Relaxed structures from a DFT study of the asymmetric 46.4° grain boundary (12 -11 5)/(16 -3 -5) (Σ29) in CsCl-type NiAl

They can include metastable forms and reference structures, such as a clean host or a free molecule. Learned potentials proposed many of the starting structures, and made any amorphous part.

A form of the boundary (183 Al and 183 Ni atoms), relaxed in r2SCAN:
366
Lattice="8.5913 0 0.0035 -3.8183 16.256 0.0074 3.2598 2.9562 31.4166" pbc="T T T"
Al -0.527 6.682 0.007
Ni 2.897 1.412 0.11
Al 2.407 12.428 0.19
Ni -0.05 4.282 0.352
Al -0.498 15.262 0.423
Ni 5.653 7.137 0.471
Ni 2.931 10.019 0.508
Al 0.502 1.884 0.587
Ni -0.002 12.854 0.713
Al 6.148 4.722 0.894
Al 3.292 7.576 0.949
Al 0.542 10.47 1.019
Ni -2.877 15.708 0.954
Ni 6.721 2.33 1.101
Al -2.395 13.302 1.277
Ni 3.752 5.187 1.381
Ni 0.917 8.026 1.421
Ni -1.824 10.905 1.429
Al 3.334 16.172 1.434
Al 4.32 2.805 1.644
Ni 3.816 13.793 1.777
Ni 4.781 0.388 1.9
Al 1.386 5.617 1.891
Al -1.456 8.482 1.889
Al 4.353 11.413 1.987
Ni 1.944 3.258 2.164
Al 1.424 14.227 2.211
Ni -1.021 6.105 2.32
Ni 4.755 8.979 2.28
Al 2.381 0.816 2.445
Ni 1.97 11.861 2.55
Al -0.479 3.708 2.696
Al 5.199 6.527 2.843
Al 2.358 9.388 2.848
Ni -0.987 14.647 2.772
Ni 8.598 1.274 2.888
Al -0.491 12.25 3.052
Ni -0.009 9.782 3.347
Al 5.225 15.077 3.313
Ni 5.723 4.138 3.383
Ni 2.805 6.938 3.386
Al 6.208 1.723 3.451
Al 6.229 10.317 3.708
Al 0.438 7.386 3.813
Ni 2.8 15.506 3.844
Ni 3.855 2.152 3.921
Al 3.373 4.587 3.854
Ni 5.709 12.682 3.867
Ni 3.793 10.781 4.187
Al 3.372 13.152 4.225
Al 0.422 16.006 4.211
Ni 6.616 7.91 4.265
Al 1.448 2.648 4.418
Ni 1.026 5.017 4.438
Ni 0.955 13.636 4.51
Al 4.241 8.456 4.576
Al 7.249 5.514 4.719
Al 1.398 11.196 4.799
Ni -1.995 16.465 4.789
Ni 7.603 3.094 4.983
Al 8.038 0.665 5.167
Ni 1.815 8.791 5.193
Al -1.376 14.084 5.171
Ni 4.97 6.136 5.296
Ni -0.954 11.617 5.374
Ni 5.62 1.025 5.711
Al -0.593 9.164 5.673
Ni 4.933 14.583 5.729
Al 2.633 6.425 5.843
Al 5.185 3.713 5.871
Ni 5.628 10.146 5.907
Al 3.219 1.506 6.151
Ni 0.262 6.786 6.233
Al 2.625 14.785 6.349
Al 3.25 10.299 6.462
Ni 0.243 15.363 6.536
Ni 0.812 2.148 6.566
Al 5.123 12.377 6.741
Al 0.606 12.955 6.732
Ni 2.75 4.025 6.796
Al 4.989 8.195 6.985
Ni 0.858 10.473 7.065
Al 7.049 2.232 7.17
Al 0.213 4.395 7.153
Al 6.715 6.251 7.241
Al 5.129 16.308 7.541
Ni 2.52 8.232 7.556
Ni 4.655 2.221 7.798
Ni 4.332 6.06 7.808
Al -1.496 10.602 7.753
Ni 2.717 12.273 7.768
Al -1.596 14.275 7.963
Al 0.168 8.253 8.141
Ni 2.523 16.354 8.171
Al 2.173 2.149 8.449
Ni 4.66 10.298 8.361
Ni 4.396 14.194 8.366
Ni 6.367 4.146 8.453
Al 2.016 6.07 8.506
Ni 0.182 12.201 8.789
Al 0.145 16.297 8.779
Ni 6.422 8.226 8.898
Al 2.149 10.23 9.04
Ni 8.421 1.979 9.07
Al 3.976 4.078 9.099
Ni 8.249 5.996 9.115
Ni 6.313 12.307 9.217
Al 1.958 14.128 9.175
Al 4.007 8.095 9.475
Ni -2.187 16.207 9.59
Al 6.003 1.99 9.727
Ni 1.543 4.05 9.771
Ni -0.212 10.004 9.758
Al 4.014 12.179 9.818
Al 5.877 6.038 9.925
Ni 1.643 8.004 10.117
Ni -0.365 14.217 10.094
Al 3.989 16.104 10.113
Ni 3.618 1.95 10.35
Al 7.81 3.958 10.446
Al 5.985 10.106 10.369
Ni 3.483 5.968 10.565
Ni 1.708 12.071 10.623
Al 5.853 14.124 10.668
Al 7.848 7.921 10.83
Ni 1.619 16.053 10.775
Al 1.2 1.901 11.041
Ni 3.603 10.027 11
Al -0.73 12.029 11.149
Ni 5.424 3.918 11.153
Al 1.107 5.908 11.281
Ni 3.476 14.036 11.316
Ni 5.449 7.938 11.481
Al -0.743 16.082 11.55
Ni 7.42 1.805 11.669
Al 1.205 9.927 11.701
Al 3.035 3.866 11.802
Ni 5.463 11.999 11.854
Ni 7.31 5.834 11.993
Al 1.138 13.988 12.037
Al 3.062 7.867 12.146
Ni 5.434 16.011 12.17
Al 5.01 1.757 12.343
Ni 7.409 9.88 12.348
Ni 9.249 3.808 12.52
Al 4.934 5.809 12.646
Al 3.09 11.914 12.555
Ni -1.255 13.931 12.697
Ni 0.686 7.796 12.836
Al 3.054 15.938 12.834
Ni 2.628 1.742 13.018
Al 5 9.84 13.017
Al 6.87 3.72 13.169
Ni 0.694 11.847 13.212
Ni 2.549 5.751 13.328
Al 4.957 13.885 13.355
Al 6.88 7.754 13.51
Ni 0.693 15.9 13.55
Al 8.812 1.66 13.693
Ni 2.617 9.768 13.699
Ni 4.482 3.679 13.831
Al 6.903 11.795 13.856
Al 8.771 5.692 14.024
Ni 2.584 13.826 14.067
Ni 4.485 7.709 14.162
Al -1.701 15.849 14.196
Ni 6.424 1.59 14.347
Al 0.22 9.714 14.367
Al 2.106 3.628 14.532
Ni 4.521 11.746 14.528
Ni 6.376 5.63 14.678
Al 0.212 13.766 14.713
Al 2.102 7.646 14.866
Ni 4.504 15.785 14.852
Al 4.03 1.552 15.039
Ni 6.419 9.669 15.019
Ni 8.311 3.554 15.19
Al 2.133 11.684 15.222
Ni 6.424 13.709 15.349
Al 3.999 5.579 15.352
Ni 8.3 7.598 15.544
Al 2.126 15.731 15.559
Ni 1.636 1.487 15.707
Al 4.023 9.615 15.707
Al 5.907 3.481 15.868
Ni -0.267 11.614 15.883
Ni 1.609 5.503 16.079
Al 4.034 13.633 16.076
Al 5.9 7.528 16.205
Ni -0.278 15.659 16.237
Ni 1.614 9.543 16.409
Al 4.003 17.66 16.388
Ni 3.529 3.427 16.575
Al 5.93 11.566 16.562
Al 7.821 5.447 16.714
Ni 1.657 13.582 16.75
Ni 3.512 7.467 16.899
Al 5.926 15.585 16.895
Al 7.813 9.499 17.061
Ni 1.608 17.623 17.08
Al 9.734 3.364 17.232
Ni 3.547 11.503 17.265
Ni 5.448 5.387 17.361
Al -0.738 13.52 17.404
Al 1.13 7.417 17.572
Ni 3.55 15.534 17.596
Ni 5.416 9.445 17.728
Al -0.78 17.552 17.735
Ni 7.34 3.312 17.877
Al 1.153 11.458 17.918
Al 3.076 5.327 18.072
Ni 5.484 13.462 18.099
Ni 7.339 7.365 18.215
Al 1.163 15.492 18.259
Al 3.033 9.372 18.411
Ni 5.404 17.47 18.41
Al 4.978 3.274 18.594
Ni 7.347 11.417 18.591
Ni 9.288 5.282 18.73
Al 3.099 13.403 18.782
Al 4.943 7.298 18.872
Ni -1.216 15.404 18.908
Ni 0.624 9.332 19.079
Al 3.023 17.455 19.084
Ni 2.599 3.201 19.258
Al 4.971 11.345 19.281
Al 6.895 5.224 19.39
Ni 0.723 13.379 19.435
Ni 2.57 7.213 19.573
Al 4.998 15.346 19.625
Al 6.827 9.285 19.726
Ni 0.613 17.407 19.759
Al 8.776 3.13 19.878
Ni 2.584 11.274 19.947
Ni 4.556 5.176 20.112
Al 6.926 13.305 20.147
Al 8.763 7.183 20.279
Ni 2.609 15.294 20.274
Ni 4.43 9.185 20.428
Al 6.832 17.311 20.386
Al 0.185 11.292 20.598
Ni 6.414 3.16 20.653
Al 2.179 5.088 20.759
Ni 6.325 7.141 20.804
Ni 4.55 13.244 20.863
Al 0.223 15.254 20.981
Al 2.048 9.106 21.058
Ni 4.415 17.262 21.078
Al 4.044 3.108 21.314
Ni 8.398 4.995 21.333
Ni 6.39 11.208 21.31
Al 2.156 13.175 21.502
Al 4.019 7.033 21.61
Ni 8.245 9.208 21.669
Ni 6.49 15.162 21.656
Al 2.03 17.222 21.7
Ni 10.219 3.006 21.837
Al 4.026 11.117 21.952
Ni 1.72 6.905 22.21
Al 6.075 5.084 22.252
Ni -0.216 13.216 22.312
Al 4.056 15.134 22.329
Al 5.884 8.982 22.387
Ni -0.389 17.233 22.357
Ni 1.611 10.987 22.529
Al 7.888 2.915 22.648
Ni 7.851 7.012 22.639
Al 6.017 13.142 22.921
Ni 1.666 15.066 22.975
Al 5.86 17.063 22.979
Ni 3.637 5.018 23.062
Ni 3.373 8.914 23.066
Ni 5.51 2.858 23.256
Al 7.864 10.959 23.286
Al 9.628 4.937 23.464
Ni 3.701 13.152 23.619
Ni 3.378 16.992 23.629
Ni 5.316 6.939 23.66
Al 9.528 8.611 23.675
Al 2.903 2.905 23.886
Ni 5.513 10.98 23.872
Al 1.318 12.961 24.187
Al 7.819 14.817 24.274
Al 0.984 16.98 24.257
Ni 7.175 8.74 24.362
Al 3.044 11.017 24.442
Ni 5.282 15.188 24.631
Al 7.427 6.257 24.695
Al 2.91 6.836 24.687
Ni 7.79 3.849 24.891
Ni 7.22 17.064 24.862
Al 4.783 8.913 24.965
Al 5.408 4.428 25.079
Ni 7.771 12.426 25.194
Al 4.814 17.706 25.277
Ni 2.404 9.066 25.521
Al 5.4 12.788 25.585
Al 2.848 15.499 25.557
Ni 3.099 4.63 25.699
Ni 2.412 18.187 25.716
Al 8.626 10.049 25.754
Ni 8.987 7.596 26.054
Ni 3.063 13.076 26.132
Ni 6.218 10.422 26.234
Al 9.409 5.128 26.257
Al -0.005 18.547 26.26
Ni 0.429 16.118 26.444
Ni 10.027 2.747 26.639
Al 6.634 8.016 26.629
Al 0.784 13.698 26.709
Ni 7.077 5.576 26.918
Al 3.792 10.757 26.852
Ni 7.007 14.195 26.989
Al 6.585 16.564 27.01
Al 7.61 3.206 27.217
Al 4.661 6.06 27.203
Ni 4.24 8.431 27.24
Ni 1.417 11.302 27.163
Ni 4.178 17.06 27.506
Ni 5.233 3.706 27.583
Ni 2.323 6.53 27.561
Al 7.594 11.827 27.615
Al 4.66 14.625 27.573
Al 1.804 8.895 27.719
Ni 5.228 12.274 28.042
Ni 2.31 15.074 28.044
Al 1.824 17.489 27.977
Al 2.807 4.135 28.114
Ni 8.042 9.43 28.08
Al 8.524 6.962 28.375
Ni -0.565 17.938 28.54
Al 5.675 9.825 28.58
Al 2.833 12.686 28.585
Ni 9.02 4.565 28.656
Al 8.512 15.505 28.732
Ni 6.063 7.351 28.878
Al 5.652 18.397 28.982
Ni 3.277 10.233 29.148
Ni 9.054 13.108 29.107
Al 6.609 4.985 29.217
Ni 6.089 15.954 29.264
Al 3.68 7.799 29.441
Al 9.489 10.73 29.539
Al 6.647 13.595 29.537
Ni 3.251 18.824 29.528
Ni 4.216 5.419 29.65
Al 3.713 16.407 29.784
Al 4.699 3.04 29.993
Ni 9.857 8.308 29.999
Ni 7.116 11.186 30.006
Ni 4.281 14.025 30.046
Al 10.428 5.91 30.15
Ni 1.312 16.882 30.326
Al 7.49 8.743 30.409
Ni 10.91 3.504 30.473
Al 4.741 11.636 30.479
Al 1.885 14.49 30.534
Ni 8.035 6.359 30.714
Al 7.53 17.328 30.841
Ni 5.101 9.193 30.919
Al 8.531 3.95 31.005
Ni 2.379 12.076 30.956
Ni 8.083 14.931 31.075
Al 5.626 6.785 31.237
Ni 5.135 17.8 31.318
Al 8.56 12.53 31.42

A form of the boundary (181 Al and 181 Ni atoms), relaxed in r2SCAN:
362
Lattice="8.5913 0 0.0037 -3.8183 16.256 -0.0127 -3.5096 -6.9046 30.9594" pbc="T T T"
Ni 4.296 0 0.004
Al 3.769 10.982 0.14
Ni 1.373 2.854 0.246
Al 1 13.866 0.22
Ni -1.36 5.723 0.284
Ni 4.268 8.596 0.523
Al 1.879 0.441 0.553
Ni 1.377 11.425 0.643
Al 7.605 3.297 0.706
Al 4.841 6.203 0.782
Ni -1.372 14.294 0.752
Ni 8.059 0.899 1.082
Al 1.875 9.011 1.053
Ni 5.219 3.752 1.188
Al -0.992 11.865 1.164
Ni 2.488 6.614 1.297
Al 4.811 14.758 1.274
Al 5.679 1.337 1.615
Ni -0.523 9.473 1.582
Ni 5.224 12.315 1.613
Al 2.853 4.195 1.708
Ni 2.441 15.205 1.73
Al 0.067 7.1 1.808
Ni 3.265 1.812 2.128
Al 5.692 9.915 2.065
Al 2.845 12.784 2.082
Ni 0.487 4.646 2.173
Al 0.003 15.689 2.315
Ni 6.277 7.565 2.354
Ni 3.277 10.402 2.486
Ni 0.473 13.265 2.499
Al 0.888 2.233 2.599
Al 6.698 5.115 2.601
Ni 1.407 -0.132 2.925
Al 3.824 8.017 2.876
Al 0.906 10.815 3.019
Ni 7.108 2.705 3.089
Ni 4.337 5.582 3.072
Al -1.938 13.681 3.094
Al 7.573 0.294 3.463
Al 4.72 3.099 3.579
Al 1.944 6.044 3.624
Ni 1.435 8.44 3.592
Ni -1.495 11.206 3.597
Ni 4.293 14.078 3.557
Ni -0.427 6.408 4.019
Al 4.722 11.688 3.981
Al 1.922 14.626 3.984
Ni 2.281 3.558 4.1
Al -0.899 8.852 4.052
Ni 5.198 0.716 4.234
Ni 2.293 12.22 4.409
Ni 5.318 9.338 4.536
Ni -0.56 15.091 4.53
Al 2.832 1.195 4.597
Al -0.077 4.01 4.627
Al 5.714 6.99 4.598
Ni 6.116 4.602 4.845
Al -0.084 12.733 4.789
Al 2.96 9.829 4.894
Ni 0.454 1.622 4.974
Al 0.818 -0.768 5.205
Ni 3.341 7.417 5.204
Al 3.754 4.968 5.347
Ni -2.499 13.032 5.402
Al 6.724 2.183 5.492
Ni 0.681 10.428 5.463
Ni 1.349 5.46 5.835
Al 3.658 13.43 5.831
Ni 7.096 -0.215 6.019
Ni 4.426 2.628 6.014
Al -1.658 10.648 6.053
Ni 1.248 14.341 6.126
Al -1.017 6.076 6.224
Al 0.931 8.104 6.197
Ni 4.566 11.019 6.397
Al 2.021 2.996 6.516
Ni 5.135 6.331 6.761
Al -1.122 14.527 6.772
Al 4.497 0.298 6.883
Ni -1.984 4.127 7.137
Ni 1.824 0.577 7.164
Ni -1.584 8.288 7.18
Al 0.675 12.35 7.187
Ni -0.168 2.268 7.349
Ni -3.525 14.506 7.34
Al 2.764 6.484 7.377
Al 4.519 8.601 7.377
Al 2.443 10.436 7.455
Al 4.387 4.28 7.829
Ni -1.8 12.429 7.782
Al 6.441 -1.745 7.978
Ni 0.39 6.437 8.01
Ni 0.057 10.193 7.979
Al 6.157 2.1 8.166
Al -4.176 12.39 8.359
Al -0.34 0.184 8.539
Ni 3.735 2.087 8.529
Ni 2.032 4.386 8.452
Al -2.093 6.254 8.623
Ni 0.303 14.296 8.624
Ni 2.095 8.354 8.689
Al -2.276 10.262 8.727
Al -0.324 4.192 8.89
Ni 2.082 12.294 9.145
Al 1.65 -1.903 9.253
Al 1.473 2.087 9.303
Ni 4.104 6.228 9.29
Al -0.322 8.243 9.349
Ni 5.775 0.09 9.373
Ni 3.935 10.194 9.37
Ni 5.925 4.118 9.733
Al -0.33 12.194 9.704
Al 3.401 0.066 9.849
Ni -0.71 -1.941 9.887
Ni -2.782 8.211 9.904
Al 1.697 6.213 9.962
Ni -0.87 2.031 10.089
Al 1.56 10.175 10.176
Al 3.493 4.047 10.348
Ni -2.704 12.151 10.335
Ni -0.678 6.082 10.549
Al 5.471 -2.032 10.595
Ni 1.042 0.001 10.699
Al 3.508 8.149 10.694
Al 5.313 1.999 10.799
Ni -0.833 10.102 10.816
Ni 1.104 3.992 10.96
Al 3.535 12.117 11.041
Ni 3.082 -2.046 11.172
Al -3.1 6.065 11.224
Al -1.316 -0.054 11.344
Ni 2.913 1.916 11.392
Ni 1.112 8.082 11.4
Al -3.205 10.052 11.491
Al -1.252 3.949 11.679
Ni 1.137 12.079 11.699
Al 0.676 -2.156 11.875
Ni 3.12 5.992 11.894
Ni 4.874 -0.097 12
Al -1.282 8.008 12.008
Al 0.582 1.894 12.158
Ni 3 10.009 12.229
Ni 4.95 3.914 12.323
Al -1.263 12.032 12.35
Ni 6.898 -2.209 12.544
Al 0.695 5.918 12.552
Al 2.514 -0.167 12.677
Ni -3.645 7.955 12.732
Ni -1.811 1.841 12.838
Al 0.618 9.966 12.879
Al 2.544 3.833 12.995
Ni -3.634 11.96 13.019
Al 4.472 -2.25 13.198
Ni -1.688 5.877 13.199
Ni 0.135 -0.239 13.373
Al 2.567 7.888 13.401
Al 4.4 1.792 13.491
Ni -1.773 9.902 13.539
Ni 0.167 3.794 13.682
Al 2.561 11.921 13.718
Ni 2.095 -2.314 13.865
Al 4.5 5.81 13.895
Al -2.248 -0.288 14.017
Ni 0.177 7.83 14.041
Ni 2.018 1.729 14.198
Al -4.133 9.849 14.232
Al -2.232 3.748 14.363
Ni 0.168 11.879 14.354
Ni 2.111 5.741 14.543
Al -0.299 -2.382 14.551
Ni 3.966 -0.342 14.679
Al -2.196 7.773 14.734
Al -0.351 1.678 14.868
Ni 2.069 9.796 14.916
Ni 3.965 3.682 15.02
Al -2.222 11.809 15.051
Ni 5.891 -2.423 15.205
Al -0.296 5.7 15.225
Al 1.591 -0.41 15.383
Ni 4.021 7.709 15.412
Ni -2.757 1.642 15.539
Al -0.328 9.761 15.567
Al 1.559 3.651 15.725
Ni -4.628 11.774 15.746
Al 3.485 -2.457 15.9
Ni -2.701 5.67 15.931
Ni -0.805 -0.444 16.035
Al 1.614 7.674 16.082
Al 3.459 1.578 16.217
Ni -2.702 9.693 16.271
Ni -0.847 3.611 16.407
Al 1.562 11.734 16.399
Ni 1.095 -2.528 16.596
Al 3.495 5.603 16.587
Al 5.397 -0.497 16.719
Ni -0.755 7.622 16.752
Ni 1.087 1.522 16.909
Al 3.512 9.64 16.934
Al -3.237 3.542 17.056
Ni -0.831 11.665 17.086
Al -1.297 -2.569 17.233
Ni 1.097 5.557 17.268
Ni 3.036 -0.55 17.411
Al -1.304 1.464 17.549
Al -3.136 7.56 17.459
Ni 1.128 9.59 17.577
Ni 2.952 3.474 17.752
Al -3.209 11.601 17.752
Ni 4.897 -2.609 17.931
Al -1.281 5.518 17.955
Al 0.645 -0.615 18.071
Ni 3.074 7.511 18.112
Ni 4.908 1.396 18.218
Al -1.251 9.518 18.273
Al 0.568 3.433 18.399
Ni -5.635 11.56 18.407
Al 2.526 -2.68 18.601
Ni -3.686 5.438 18.627
Ni -1.737 -0.658 18.722
Al 0.681 7.457 18.792
Al 2.546 1.343 18.942
Ni -3.611 9.448 18.95
Ni -1.856 3.359 19.056
Al 0.588 11.507 19.076
Ni 0.126 -2.727 19.251
Al 2.515 5.402 19.272
Al 4.468 -0.701 19.459
Ni 0.152 1.269 19.551
Ni -1.649 7.436 19.558
Al 2.579 9.405 19.606
Al 4.364 3.286 19.726
Ni -1.818 11.398 19.778
Al -2.272 -2.765 19.91
Ni 0.16 5.359 19.99
Ni 2.096 -0.751 20.134
Al -4.05 7.352 20.152
Al -2.245 1.203 20.256
Ni 0.221 9.35 20.251
Ni 1.941 3.269 20.401
Al -4.208 11.383 20.355
Ni 3.967 -2.8 20.615
Al -2.23 5.305 20.602
Al -0.296 -0.823 20.775
Ni 2.133 7.321 20.862
Ni 4.045 1.14 21.047
Al -0.434 3.139 20.988
Al -2.137 9.285 21.101
Ni 1.973 11.292 21.064
Al 1.593 -2.842 21.246
Ni -4.662 5.233 21.217
Ni -2.671 -0.842 21.58
Al 1.585 1.108 21.602
Al -0.21 7.264 21.647
Ni -4.512 9.261 21.578
Ni -2.841 3.124 21.66
Al -0.387 11.254 21.697
Ni -0.819 -2.942 21.805
Al 1.588 5.16 22.061
Al 3.539 -0.911 22.223
Ni 0.96 -4.945 22.327
Ni -0.831 0.997 22.261
Al 3.356 3.098 22.327
Ni -2.472 7.264 22.421
Al 1.603 9.167 22.412
Ni -0.768 4.966 22.499
Al 5.44 -3.039 22.592
Al -4.894 7.251 22.784
Ni 0.873 2.914 22.94
Ni 1.206 -0.842 22.971
Al -5.177 11.096 22.972
Al -3.124 5.071 23.122
Ni 3.064 -3.078 23.168
Al -1.179 -1.084 23.496
Ni 4.789 -5.155 23.611
Al -3.255 0.751 23.573
Al -1.501 2.868 23.574
Ni 1.431 7.084 23.601
Al 0.588 -2.999 23.763
Ni 2.847 1.064 23.77
Ni 3.247 5.224 23.814
Ni -0.56 8.775 23.786
Al -3.234 9.054 24.068
Al 2.386 -5.175 24.178
Ni -3.871 3.02 24.189
Al -0.757 6.356 24.434
Ni -3.303 -1.668 24.553
Al 2.28 3.275 24.727
Ni 0.016 -4.99 24.824
Al 0.332 1.247 24.754
Al 2.921 -1.297 24.897
Ni -3.163 6.723 24.936
Ni -5.833 9.567 24.931
Al -2.395 -4.079 25.119
Ni -0.085 3.891 25.115
Ni 3.762 -3.681 25.548
Ni 0.583 -1.076 25.487
Al -5.461 7.168 25.459
Al -2.49 4.383 25.604
Ni -2.077 1.935 25.746
Al 0.445 10.119 25.746
Ni 0.809 7.73 25.976
Al -1.697 -0.478 26.056
Ni -4.852 4.749 26.105
Al 1.348 -3.382 26.162
Al 1.34 5.341 26.324
Ni 1.823 -5.74 26.42
Ni -4.054 0.013 26.415
Al -4.45 2.361 26.352
Al -1.568 8.156 26.353
Ni -1.029 -2.868 26.542
Ni -3.935 8.635 26.717
Al 2.163 0.499 26.899
Ni 1.69 2.943 26.932
Ni -1.018 5.793 26.851
Al -0.659 -5.274 26.966
Al -3.459 -2.337 26.97
Al -0.681 3.308 27.327
Ni -3.03 -4.726 27.393
Ni 2.758 -1.855 27.353
Ni -0.172 0.911 27.358
Al -3.456 6.253 27.371
Al -6.309 9.057 27.487
Al 3.202 -4.329 27.856
Al 0.357 -1.463 27.932
Ni -3.074 3.769 27.878
Ni -5.845 6.647 27.861
Ni -0.144 9.483 28.025
Al -2.56 1.335 28.074
Al -5.435 4.236 28.349
Al 0.375 7.119 28.352
Ni 0.79 -3.913 28.452
Ni -2.014 -1.051 28.465
Al 1.261 -6.338 28.635
Ni -5.013 1.786 28.596
Ni 0.776 4.705 28.777
Ni -2.001 7.539 28.822
Al -1.581 -3.433 28.868
Al -4.429 -0.563 28.886
Al 1.197 2.251 29.142
Ni -1.177 -5.854 29.22
Al -1.589 5.156 29.243
Ni -3.961 -2.964 29.338
Al -4.416 8.014 29.335
Ni 1.786 -0.121 29.369
Al -3.547 -5.406 29.677
Ni -1.224 2.738 29.653
Al 2.256 -2.513 29.786
Ni -3.956 5.599 29.762
Al -0.612 0.34 29.898
Ni -6.796 8.453 29.868
Ni 2.636 -4.943 30.198
Al -3.577 3.148 30.168
Al -6.342 6.054 30.244
Ni -0.113 -2.074 30.307
Ni -3.005 0.755 30.428
Al -0.616 8.91 30.397
Al 0.263 -4.514 30.731
Ni 2.623 3.628 30.666
Ni -0.11 6.498 30.704
Al -2.505 -1.631 30.811
Al 3.173 1.223 30.95
